Relaxed crystal structures

La2O3 (C2/m), relaxed in r2SCAN:
{"group": "C2/m", "cell": {"a": 13.795, "b": 3.825, "c": 10.398, "beta": 139.16}, "sites": [["La", "4i", 0.2765, 0, 0.8755], ["La", "4i", 0.4084, 0, 0.5818], ["O", "4i", 0.0895, 0, 0.8593], ["O", "4i", 0.2525, 0, 0.6197], ["O", "4i", 0.359, 0, 0.3049]]}

La2O3 (Pnma), relaxed in r2SCAN:
{"group": "Pbnm", "cell": {"a": 9.423, "b": 9.445, "c": 3.578}, "sites": [["La", "4c", 0.3158, 0.9957, 0.25], ["La", "4c", 0.5126, 0.3148, 0.25], ["O", "4c", 0.8741, 0.044, 0.25], ["O", "4c", 0.5573, 0.8894, 0.25], ["O", "4c", 0.1843, 0.2216, 0.25]]}

La2O3 (Pnma), relaxed in r2SCAN:
{"group": "Pnma", "cell": {"a": 6.282, "b": 9.107, "c": 6.075}, "sites": [["La", "4c", 0.0445, 0.25, 0.9825], ["La", "4b", 0, 0, 0.5], ["O", "4c", 0.4101, 0.25, 0.1556], ["O", "8d", 0.3112, 0.0842, 0.6871]]}

La2O3 (P42/nmc), relaxed in r2SCAN:
{"group": "P4_2/nmc", "origin": 1, "cell": {"a": 8.059, "c": 11.308}, "sites": [["La", "4c", 0, 0, 0.2501], ["La", "4d", 0, 0.5, 0.2278], ["La", "8f", 0.2625, 0.2625, 0], ["O", "8g", 0, 0.2244, 0.1053], ["O", "8g", 0, 0.2856, 0.3776], ["O", "8g", 0, 0.2393, 0.6412]]}
